Relaxed structures: C2/c SrAl4O7(001) on F-43m InSb(110)

1 cell of SrAl4O7(001) on 2 of InSb(110), with [1-10] along [1-1-2]; the film is strained by +2.4% and +0.4% in the plane and −0.9% along its normal. The learned potential PET-MAD placed the film on the substrate, for up to three pairs of terminations. DFT then relaxed up to 6 Å on each side of the interface, with the rest of the substrate held and the rest of the film rigid, and the same atoms of each slab alone.

The interface (28 Al, 20 In, 49 O, 20 Sb and 7 Sr atoms), relaxed in r2SCAN+rVV10:
124
Lattice="4.6157 6.5275 0 -4.6157 6.5275 0 0 0 53.76" pbc="T T F"
Sb 0 5.098 6.679
Sb 0 11.625 6.679
In -2.311 3.734 7.496
In 2.305 3.734 7.496
In 0.006 6.472 9.18
In 0.006 13 9.18
Sb -2.302 8.11 9.274
Sb 2.314 8.11 9.274
In -2.308 3.264 11.549
In 2.308 3.264 11.549
Sb 0 4.896 11.549
Sb 0 11.423 11.549
In 0 0 13.856
In 0 6.528 13.856
Sb -2.308 8.159 13.856
Sb 2.308 8.159 13.856
In -2.308 3.264 16.164
In 2.308 3.264 16.164
Sb 0 4.896 16.164
Sb 0 11.423 16.164
In 0 0 18.472
In 0 6.528 18.472
Sb -2.308 8.159 18.472
Sb 2.308 8.159 18.472
In -2.308 3.264 20.78
In 2.308 3.264 20.78
Sb 0 4.896 20.78
Sb 0 11.423 20.78
In 0 0 23.088
In 0 6.528 23.088
Sb -2.308 8.159 23.088
Sb 2.308 8.159 23.088
In 2.254 3.391 25.316
Sb 0.067 11.331 25.34
Sb -0.107 4.894 25.366
In 2.319 9.618 25.481
In 0.129 0.21 27.353
In -0.081 6.612 27.59
Sb -2.3 8.453 27.713
Sb 2.342 8.101 27.82
O -0.186 5.458 29.341
O -3.783 6.211 29.567
O 2.674 5.316 30.037
Al -3.264 7.767 30.19
Sr -1.55 3.731 30.25
O 0.469 10.105 30.252
Al -0.299 11.672 30.372
Al 1.08 5.659 30.518
Al -0.178 8.693 30.953
O -1.812 8.183 31.065
O 0.901 7.324 31.232
O 0.091 1.701 31.373
O 0.61 4.644 31.904
O -0.167 12.01 32.189
O -2.08 4.508 32.607
Al -0.424 0.653 32.7
O 0.184 9.231 32.797
Sr 1.925 2.841 32.999
Al 1 7.619 32.987
Al 0.885 10.874 33.043
Al -0.503 4.891 33.214
O 2.645 7.54 33.441
O -0.133 6.544 33.832
O -3.931 7.428 34.06
O -0.031 3.849 34.551
O 0.793 11.234 34.819
O -1.932 10.255 35.231
Al -3.5 6.378 35.391
Al -0.262 6.937 35.571
O 0.52 8.504 35.627
Sr 3.187 8.517 35.632
Al -0.268 10.065 35.683
Al 1.109 4.109 35.869
O -1.92 6.741 36.029
O 0.807 5.785 36.444
O -0.018 0.131 36.706
O 0.637 3.065 37.188
O -0.187 10.466 37.449
O -2.077 2.983 37.864
Al -0.49 12.142 38.025
Al 0.888 6.185 38.21
Sr -2.569 7.738 38.259
O 0.101 7.746 38.265
Al 0.88 9.313 38.322
Al -0.498 3.347 38.501
O 2.551 5.995 38.663
O -0.176 5.018 39.073
O -3.962 5.883 39.336
O -0.035 2.305 39.826
O 0.793 9.696 40.088
O -1.932 8.716 40.5
Al 1.116 11.367 40.66
Al -0.262 5.399 40.84
O 0.52 6.966 40.896
Sr 3.187 6.979 40.901
Al -0.268 8.527 40.952
Al 1.109 2.571 41.138
O -1.92 5.203 41.298
O 0.807 4.247 41.713
O -0.018 11.648 41.975
O 0.655 1.536 42.466
O -0.2 8.895 42.706
O 2.595 7.997 43.111
Al -0.438 10.585 43.311
Al 0.953 4.62 43.492
Sr -2.651 6.103 43.48
Al 0.972 7.935 43.645
Al -0.467 1.84 43.802
O 0.231 6.253 43.818
O 2.61 4.47 43.941
O -0.085 3.494 44.371
O 0.864 10.706 44.448
O 0.058 0.725 45.084
O 0.8 8.157 45.412
Al -0.168 6.709 45.64
O -1.853 7.015 45.677
Al -3.272 7.831 46.094
Al 1.119 9.895 46.055
Al -0.211 3.742 46.251
Sr 3.028 5.339 46.297
O -1.833 3.355 46.492
O 0.463 5.357 46.452
O 1.07 2.739 46.888
O -0.095 10.477 47.082

The strained slab of C2/c SrAl4O7(001) alone (28 Al, 49 O and 7 Sr atoms), relaxed in r2SCAN+rVV10:
84
Lattice="4.6157 6.5275 0 -4.6157 6.5275 0 0 0 30.72" pbc="T T F"
O -0.127 5.043 6.56
O -3.578 6.21 6.721
O 2.759 5.567 7.136
O 0.45 10.115 7.186
Sr -1.616 3.629 7.276
Al -0.231 11.728 7.367
Al -3.283 7.633 7.525
Al 1.102 5.585 7.58
O -1.861 8.443 7.946
Al -0.175 8.755 7.986
O 0.803 7.321 8.229
O 0.058 1.696 8.544
O 0.856 4.763 9.181
O -0.092 11.991 9.25
O -2.022 4.47 9.671
Al 4.141 7.115 9.824
O 0.209 9.226 9.815
Al 0.963 7.549 9.989
Sr 1.951 2.847 10.129
Al 0.937 10.858 10.125
Al -0.455 4.89 10.304
O 2.589 7.483 10.523
O -0.212 6.578 10.909
O -3.964 7.418 11.158
O -0.048 3.844 11.661
O 0.786 11.233 11.909
O -1.938 10.254 12.321
Al -3.507 6.377 12.481
Al -0.269 6.937 12.661
O 0.513 8.504 12.717
Sr 3.18 8.516 12.723
Al -0.275 10.064 12.774
Al 1.102 4.109 12.959
O -1.927 6.74 13.119
O 0.8 5.785 13.534
O -0.025 0.131 13.796
O 0.631 3.064 14.278
O -0.193 10.466 14.539
O -2.084 2.983 14.954
Al -0.497 12.141 15.115
Al 0.881 6.184 15.3
Sr -2.576 7.737 15.349
O 0.094 7.745 15.355
Al 0.874 9.312 15.412
Al -0.504 3.346 15.591
O 2.544 5.994 15.754
O -0.183 5.017 16.164
O -3.969 5.882 16.426
O -0.042 2.305 16.916
O 0.786 9.695 17.178
O -1.938 8.716 17.59
Al 1.109 11.367 17.75
Al -0.269 5.399 17.93
O 0.513 6.966 17.986
Sr 3.18 6.978 17.991
Al -0.275 8.526 18.042
Al 1.102 2.571 18.228
O -1.927 5.202 18.388
O 0.8 4.246 18.803
O -0.025 11.648 19.065
O 0.648 1.535 19.556
O -0.206 8.894 19.797
O 2.588 7.997 20.201
Al -0.445 10.584 20.401
Al 0.947 4.619 20.582
Sr -2.657 6.102 20.57
Al 0.966 7.934 20.735
Al -0.474 1.839 20.892
O 0.224 6.252 20.909
O 2.603 4.469 21.031
O -0.092 3.493 21.461
O 0.857 10.706 21.538
O 0.051 0.725 22.174
O 0.793 8.156 22.502
Al -0.175 6.709 22.73
O -1.86 7.014 22.767
Al 1.113 9.894 23.145
Al -3.278 7.83 23.184
Al -0.218 3.741 23.341
Sr 3.021 5.339 23.387
O 0.456 5.356 23.542
O -1.84 3.354 23.582
O 1.063 2.739 23.978
O -0.101 10.477 24.172
